Relaxed structures: Im-3m Mo(110) on I4/mcm Ta2Ni(110)

12 cells of Mo(110) on 4 of Ta2Ni(110), with [1-10] along [1-10]; the film is strained by +2.3% and −2.1% in the plane and +0.1% along its normal. The learned potential PET-MAD placed the film on the substrate, for up to three pairs of terminations. DFT then relaxed up to 6 Å on each side of the interface, with the rest of the substrate held and the rest of the film rigid, and the same atoms of each slab alone.

The interface (Mo72Ni24Ta48), relaxed in r2SCAN+rVV10:
144
Lattice="0 8.721 0 -9.6627 0 0 0 0 38.4" pbc="T T F"
Ta -7.25 2.184 6.974
Ta -2.418 2.184 6.974
Ta -4.834 6.545 6.974
Ta -0.003 6.545 6.974
Ni -8.458 0.002 7.43
Ni -6.042 0.003 7.429
Ni -3.626 0.002 7.43
Ni -1.21 0.003 7.429
Ni -8.457 4.363 7.429
Ni -6.042 4.362 7.43
Ni -3.626 4.363 7.429
Ni -1.211 4.362 7.43
Ta -4.833 2.182 8.307
Ta -0.002 2.182 8.307
Ta -7.249 6.543 8.307
Ta -2.418 6.543 8.307
Ta -7.249 0.795 9.639
Ta -2.418 0.795 9.639
Ta -7.252 3.567 9.641
Ta -2.42 3.567 9.641
Ta -4.833 5.156 9.639
Ta -0.002 5.156 9.639
Ta -4.836 7.928 9.641
Ta -0.005 7.928 9.641
Ta -4.831 2.181 11.017
Ta 0 2.181 11.017
Ta -7.247 6.542 11.017
Ta -2.415 6.542 11.017
Ni -8.455 0 11.787
Ni -6.039 0 11.787
Ni -3.624 0 11.787
Ni -1.208 0 11.787
Ni -8.455 4.36 11.787
Ni -6.039 4.36 11.787
Ni -3.624 4.36 11.787
Ni -1.208 4.36 11.787
Ta -7.247 2.18 12.581
Ta -2.416 2.18 12.581
Ta -4.831 6.541 12.581
Ta 0 6.541 12.581
Ta -2.417 5.167 13.95
Ta -7.249 7.916 13.95
Ta -2.41 7.927 13.95
Ta -9.654 0.806 13.95
Ta -4.831 0.794 13.95
Ta -9.662 3.567 13.951
Ta -4.822 3.555 13.95
Ta -7.241 5.155 13.95
Ta -7.237 2.203 15.374
Ta -2.407 2.158 15.374
Ta -9.66 6.519 15.374
Ta -4.829 6.563 15.374
Ni -8.448 0.001 16.1
Ni -6.061 0.028 16.102
Ni -3.618 0 16.15
Ni -1.23 4.333 16.102
Ni -8.449 4.361 16.15
Ni -6.005 4.391 16.102
Ni -3.616 4.36 16.1
Ni -1.174 8.691 16.102
Ta -4.835 2.174 17.108
Ta -0.005 2.187 17.107
Ta -7.227 6.532 17.116
Ta -2.396 6.55 17.114
Ta -2.233 0.674 18.198
Ta -7.358 0.943 18.188
Ta -2.525 3.419 18.189
Ta -7.062 3.687 18.199
Ta -0.171 5.043 18.197
Ta -4.695 5.297 18.188
Ta -9.526 7.787 18.189
Ta -5.003 8.04 18.198
Mo -9.302 1.068 20.364
Mo -5.979 1.108 20.437
Mo -4.47 3.303 20.365
Mo -1.147 3.264 20.44
Mo -2.715 5.426 20.365
Mo -6.04 5.468 20.442
Mo -1.208 7.625 20.444
Mo -7.545 7.666 20.366
Mo -2.929 1.153 20.571
Mo -7.759 3.219 20.572
Mo -9.075 5.507 20.556
Mo -4.243 7.585 20.557
Mo -7.627 1.072 22.665
Mo -4.422 1.102 22.672
Mo -1.163 1.087 22.668
Mo -9.251 3.27 22.673
Mo -5.992 3.284 22.668
Mo -2.793 3.3 22.665
Mo -4.382 5.435 22.663
Mo -1.183 5.447 22.667
Mo -7.593 5.465 22.671
Mo -6.011 7.645 22.667
Mo -2.759 7.628 22.671
Mo -9.211 7.658 22.663
Mo -9.226 1.1 24.882
Mo -6.015 1.099 24.878
Mo -2.782 1.1 24.876
Mo -7.607 3.273 24.875
Mo -4.389 3.272 24.882
Mo -1.177 3.273 24.879
Mo -9.226 5.461 24.878
Mo -5.995 5.459 24.877
Mo -2.783 5.459 24.879
Mo -7.609 7.633 24.879
Mo -4.39 7.632 24.878
Mo -1.159 7.634 24.877
Mo -7.612 1.096 27.102
Mo -4.391 1.096 27.102
Mo -1.17 1.096 27.102
Mo -9.222 3.276 27.102
Mo -6.001 3.276 27.102
Mo -2.78 3.276 27.102
Mo -7.612 5.456 27.102
Mo -4.391 5.456 27.102
Mo -1.17 5.456 27.102
Mo -9.222 7.637 27.102
Mo -6.001 7.637 27.102
Mo -2.78 7.637 27.102
Mo -9.22 1.095 29.324
Mo -5.999 1.095 29.324
Mo -2.778 1.095 29.324
Mo -7.609 3.275 29.324
Mo -4.388 3.275 29.324
Mo -1.167 3.275 29.324
Mo -9.22 5.456 29.324
Mo -5.999 5.456 29.324
Mo -2.778 5.456 29.324
Mo -7.609 7.636 29.324
Mo -4.388 7.636 29.324
Mo -1.167 7.636 29.324
Mo -7.607 1.092 31.459
Mo -4.386 1.092 31.459
Mo -1.165 1.092 31.459
Mo -9.218 3.272 31.459
Mo -5.997 3.272 31.459
Mo -2.776 3.272 31.459
Mo -7.607 5.452 31.459
Mo -4.386 5.452 31.459
Mo -1.165 5.452 31.459
Mo -9.218 7.633 31.459
Mo -5.997 7.633 31.459
Mo -2.776 7.633 31.459

The strained slab of Im-3m Mo(110) alone (Mo72), relaxed in r2SCAN+rVV10:
72
Lattice="0 8.721 0 -9.6627 0 0 0 0 24" pbc="T T F"
Mo -9.218 1.096 6.526
Mo -5.998 1.098 6.524
Mo -2.779 1.098 6.524
Mo -7.612 3.278 6.525
Mo -4.389 3.278 6.523
Mo -1.173 3.279 6.525
Mo -9.222 5.46 6.524
Mo -6 5.457 6.526
Mo -2.779 5.457 6.523
Mo -7.614 7.638 6.524
Mo -4.389 7.639 6.526
Mo -1.172 7.636 6.524
Mo -7.585 1.097 8.655
Mo -4.365 1.098 8.655
Mo -1.142 1.097 8.654
Mo -9.196 3.278 8.654
Mo -5.975 3.277 8.656
Mo -2.754 3.278 8.655
Mo -7.582 5.458 8.655
Mo -4.364 5.458 8.655
Mo -1.141 5.458 8.656
Mo -9.195 7.638 8.656
Mo -5.975 7.639 8.655
Mo -2.753 7.638 8.654
Mo -9.198 1.098 10.871
Mo -5.977 1.098 10.871
Mo -2.757 1.098 10.871
Mo -7.592 3.278 10.871
Mo -4.371 3.278 10.871
Mo -1.15 3.278 10.871
Mo -9.199 5.458 10.872
Mo -5.977 5.458 10.871
Mo -2.756 5.459 10.872
Mo -7.591 7.639 10.871
Mo -4.371 7.639 10.872
Mo -1.15 7.639 10.871
Mo -7.594 1.098 13.108
Mo -4.373 1.098 13.108
Mo -1.152 1.098 13.108
Mo -9.204 3.279 13.108
Mo -5.984 3.279 13.108
Mo -2.763 3.279 13.108
Mo -7.594 5.459 13.108
Mo -4.373 5.459 13.108
Mo -1.152 5.459 13.108
Mo -9.204 7.639 13.108
Mo -5.984 7.639 13.108
Mo -2.763 7.639 13.108
Mo -9.202 1.098 15.33
Mo -5.981 1.098 15.33
Mo -2.76 1.098 15.33
Mo -7.592 3.278 15.33
Mo -4.371 3.278 15.33
Mo -1.15 3.278 15.33
Mo -9.202 5.458 15.33
Mo -5.981 5.458 15.33
Mo -2.76 5.458 15.33
Mo -7.592 7.638 15.33
Mo -4.371 7.638 15.33
Mo -1.15 7.638 15.33
Mo -7.59 1.095 17.466
Mo -4.369 1.095 17.466
Mo -1.148 1.095 17.466
Mo -9.2 3.275 17.466
Mo -5.979 3.275 17.466
Mo -2.758 3.275 17.466
Mo -7.59 5.455 17.466
Mo -4.369 5.455 17.466
Mo -1.148 5.455 17.466
Mo -9.2 7.635 17.466
Mo -5.979 7.635 17.466
Mo -2.758 7.635 17.466

The interface (Mo72Ni24Ta48), relaxed in r2SCAN+rVV10:
144
Lattice="0 8.721 0 -9.6627 0 0 0 0 38.4" pbc="T T F"
Ta -7.245 0.849 7.087
Ta -2.414 0.849 7.087
Ta -7.247 3.518 7.088
Ta -2.415 3.518 7.088
Ta -9.661 5.21 7.087
Ta -4.829 5.21 7.087
Ta -4.831 7.878 7.088
Ta 0 7.878 7.088
Ta -4.831 2.183 8.102
Ta 0 2.183 8.102
Ta -7.247 6.543 8.102
Ta -2.415 6.543 8.102
Ni -8.454 0.001 9.13
Ni -3.622 0.001 9.13
Ni -8.454 4.36 9.13
Ni -6.038 4.361 9.13
Ni -3.623 4.36 9.13
Ni -1.207 4.361 9.13
Ni -6.039 8.72 9.13
Ni -1.207 8.72 9.13
Ta -7.249 2.181 9.849
Ta -2.418 2.181 9.849
Ta -4.833 6.541 9.849
Ta -0.002 6.541 9.849
Ta -4.831 0.805 11.281
Ta 0.001 0.805 11.281
Ta -4.832 3.561 11.283
Ta -0.001 3.561 11.283
Ta -7.246 5.166 11.281
Ta -2.415 5.166 11.281
Ta -7.248 7.921 11.283
Ta -2.417 7.921 11.283
Ta -7.247 2.18 12.63
Ta -2.416 2.18 12.63
Ta -4.831 6.541 12.63
Ta 0 6.541 12.63
Ni -8.455 0 13.424
Ni -6.039 0 13.424
Ni -3.624 0 13.424
Ni -1.208 0 13.424
Ni -8.455 4.36 13.424
Ni -6.039 4.36 13.424
Ni -3.624 4.36 13.424
Ni -1.208 4.36 13.424
Ta -7.247 6.541 14.133
Ta -4.816 2.18 14.231
Ta -0.016 2.18 14.233
Ta -2.416 6.541 14.307
Ta -7.249 0.806 15.561
Ta -7.248 3.556 15.561
Ta -4.793 5.144 15.6
Ta -0.04 5.144 15.602
Ta -4.793 7.939 15.6
Ta -0.04 7.939 15.602
Ta -2.416 0.769 15.697
Ta -2.416 3.593 15.697
Ta -7.25 6.541 16.742
Ta -4.782 2.181 16.98
Ta -0.052 2.181 16.985
Ta -2.418 6.542 17.205
Ni -8.421 0.033 17.766
Ni -6.074 0.032 17.761
Ni -8.422 4.329 17.766
Ni -6.074 4.33 17.762
Ni -3.691 4.404 18.129
Ni -1.145 4.403 18.132
Ni -3.691 8.681 18.13
Ni -1.145 8.681 18.133
Ta -9.399 6.542 18.223
Ta -5.101 6.542 18.222
Ta -2.42 2.182 18.315
Ta -7.244 2.181 18.352
Mo -7.255 6.545 20.111
Mo -8.876 0.009 20.291
Mo -5.638 0.009 20.289
Mo -4.114 2.184 20.277
Mo -0.737 2.184 20.283
Mo -8.876 4.359 20.292
Mo -5.638 4.359 20.29
Mo -2.424 0.034 20.41
Mo -2.424 4.334 20.409
Mo -3.918 6.545 20.384
Mo -0.93 6.545 20.383
Mo -7.259 2.185 20.737
Mo -2.427 2.184 22.548
Mo -8.848 6.545 22.512
Mo -5.666 6.545 22.511
Mo -4.042 0.01 22.55
Mo -0.81 0.009 22.551
Mo -8.931 2.184 22.62
Mo -5.584 2.184 22.619
Mo -7.257 4.43 22.574
Mo -4.042 4.359 22.55
Mo -0.81 4.36 22.551
Mo -2.426 6.545 22.578
Mo -7.257 8.66 22.574
Mo -2.427 0.005 24.779
Mo -7.256 2.184 24.782
Mo -4.031 2.185 24.789
Mo -0.82 2.184 24.789
Mo -8.867 4.377 24.767
Mo -5.649 4.377 24.767
Mo -2.427 4.364 24.779
Mo -7.257 6.545 24.797
Mo -4.045 6.545 24.765
Mo -0.806 6.545 24.765
Mo -8.867 8.713 24.767
Mo -5.649 8.713 24.767
Mo -7.258 0.004 27.001
Mo -4.037 0.004 27.001
Mo -0.816 0.004 27.001
Mo -8.868 2.184 27.001
Mo -5.647 2.184 27.001
Mo -2.426 2.184 27.001
Mo -7.258 4.365 27.001
Mo -4.037 4.365 27.001
Mo -0.816 4.365 27.001
Mo -8.868 6.545 27.001
Mo -5.647 6.545 27.001
Mo -2.426 6.545 27.001
Mo -8.866 0.004 29.223
Mo -5.645 0.004 29.223
Mo -2.424 0.004 29.223
Mo -7.255 2.184 29.223
Mo -4.034 2.184 29.223
Mo -0.813 2.184 29.223
Mo -8.866 4.364 29.223
Mo -5.645 4.364 29.223
Mo -2.424 4.364 29.223
Mo -7.255 6.544 29.223
Mo -4.034 6.544 29.223
Mo -0.813 6.544 29.223
Mo -7.253 0 31.358
Mo -4.032 0 31.358
Mo -0.811 0 31.358
Mo -8.863 2.18 31.358
Mo -5.643 2.18 31.358
Mo -2.422 2.18 31.358
Mo -7.253 4.361 31.358
Mo -4.032 4.361 31.358
Mo -0.811 4.361 31.358
Mo -8.863 6.541 31.358
Mo -5.643 6.541 31.358
Mo -2.422 6.541 31.358

The interface (Mo72Ni24Ta48), relaxed in r2SCAN+rVV10:
144
Lattice="0 8.721 0 -9.6627 0 0 0 0 38.4" pbc="T T F"
Ta -9.66 2.179 6.739
Ta -4.829 2.179 6.739
Ta -7.244 6.54 6.739
Ta -2.413 6.54 6.739
Ta -7.243 0.768 7.871
Ta -2.412 0.768 7.871
Ta -7.245 3.586 7.872
Ta -2.413 3.586 7.872
Ta -9.659 5.128 7.871
Ta -4.827 5.128 7.871
Ta -9.66 7.947 7.872
Ta -4.829 7.947 7.872
Ta -4.833 2.18 9.285
Ta -0.001 2.18 9.285
Ta -7.248 6.54 9.285
Ta -2.417 6.54 9.285
Ni -8.452 0 10.031
Ni -3.62 0 10.031
Ni -8.453 4.358 10.03
Ni -6.036 4.361 10.031
Ni -3.621 4.358 10.03
Ni -1.205 4.361 10.031
Ni -6.037 8.719 10.03
Ni -1.206 8.719 10.03
Ta -7.246 2.181 10.866
Ta -2.415 2.181 10.866
Ta -4.831 6.541 10.866
Ta 0.001 6.541 10.866
Ta -4.831 0.794 12.216
Ta 0 0.794 12.216
Ta -4.831 3.567 12.216
Ta 0 3.567 12.216
Ta -7.247 5.154 12.216
Ta -2.416 5.154 12.216
Ta -7.247 7.927 12.216
Ta -2.416 7.927 12.216
Ta -7.247 2.18 13.602
Ta -2.416 2.18 13.602
Ta -4.831 6.541 13.602
Ta 0 6.541 13.602
Ni -8.455 0 14.377
Ni -6.033 0.002 14.395
Ni -3.629 0.003 14.415
Ni -1.216 0.003 14.389
Ni -8.45 4.356 14.415
Ni -6.042 4.359 14.393
Ni -3.622 4.359 14.379
Ni -1.198 4.359 14.392
Ta -9.658 2.166 15.217
Ta -4.831 2.196 15.225
Ta -7.246 6.548 15.21
Ta -2.419 6.535 15.199
Ta -7.248 0.802 16.5
Ta -2.403 3.552 16.501
Ta -4.828 5.176 16.5
Ta -0.01 7.902 16.491
Ta -2.417 0.776 16.575
Ta -7.222 3.578 16.587
Ta -9.657 5.13 16.576
Ta -4.851 7.948 16.595
Ta -9.634 2.049 18.001
Ta -4.741 2.325 18.026
Ta -2.433 6.47 17.957
Ta -7.309 6.625 17.983
Ni -3.638 0.021 18.691
Ni -6.089 0.323 18.715
Ni -1.196 4.107 18.684
Ni -8.439 4.316 18.686
Ni -3.577 4.433 18.706
Ni -5.982 4.667 18.733
Ni -1.196 8.454 18.71
Ni -8.472 8.682 18.696
Mo -7.72 1.097 20.72
Mo -1.313 1.108 20.694
Mo -9.375 3.201 20.737
Mo -6.176 3.157 20.664
Mo -2.88 3.16 20.696
Mo -7.684 5.442 20.738
Mo -4.522 5.456 20.733
Mo -1.3 5.456 20.688
Mo -9.351 7.521 20.702
Mo -6.082 7.534 20.664
Mo -2.853 7.564 20.73
Mo -4.545 1.082 20.752
Mo -9.342 1.035 22.893
Mo -6.127 1.031 22.909
Mo -2.894 1.038 22.92
Mo -7.725 3.235 22.915
Mo -4.512 3.231 22.893
Mo -1.294 3.239 22.909
Mo -9.347 5.397 22.92
Mo -6.118 5.392 22.903
Mo -2.902 5.396 22.895
Mo -7.731 7.593 22.891
Mo -4.514 7.596 22.919
Mo -1.283 7.599 22.903
Mo -7.729 1.045 25.117
Mo -1.291 1.048 25.115
Mo -4.51 1.052 25.12
Mo -9.338 3.216 25.119
Mo -6.12 3.22 25.113
Mo -2.895 3.224 25.12
Mo -7.732 5.412 25.118
Mo -4.512 5.406 25.119
Mo -1.288 5.411 25.115
Mo -9.34 7.584 25.119
Mo -6.117 7.578 25.114
Mo -2.898 7.577 25.119
Mo -9.341 1.044 27.344
Mo -6.12 1.044 27.344
Mo -2.899 1.044 27.344
Mo -7.731 3.224 27.344
Mo -4.51 3.224 27.344
Mo -1.289 3.224 27.344
Mo -9.341 5.404 27.344
Mo -6.12 5.404 27.344
Mo -2.899 5.404 27.344
Mo -7.731 7.584 27.344
Mo -4.51 7.584 27.344
Mo -1.289 7.584 27.344
Mo -7.728 1.043 29.566
Mo -4.507 1.043 29.566
Mo -1.286 1.043 29.566
Mo -9.339 3.223 29.566
Mo -6.118 3.223 29.566
Mo -2.897 3.223 29.566
Mo -7.728 5.403 29.566
Mo -4.507 5.403 29.566
Mo -1.286 5.403 29.566
Mo -9.339 7.584 29.566
Mo -6.118 7.584 29.566
Mo -2.897 7.584 29.566
Mo -9.337 1.04 31.702
Mo -6.116 1.04 31.702
Mo -2.895 1.04 31.702
Mo -7.726 3.22 31.702
Mo -4.505 3.22 31.702
Mo -1.284 3.22 31.702
Mo -9.337 5.4 31.702
Mo -6.116 5.4 31.702
Mo -2.895 5.4 31.702
Mo -7.726 7.58 31.702
Mo -4.505 7.58 31.702
Mo -1.284 7.58 31.702
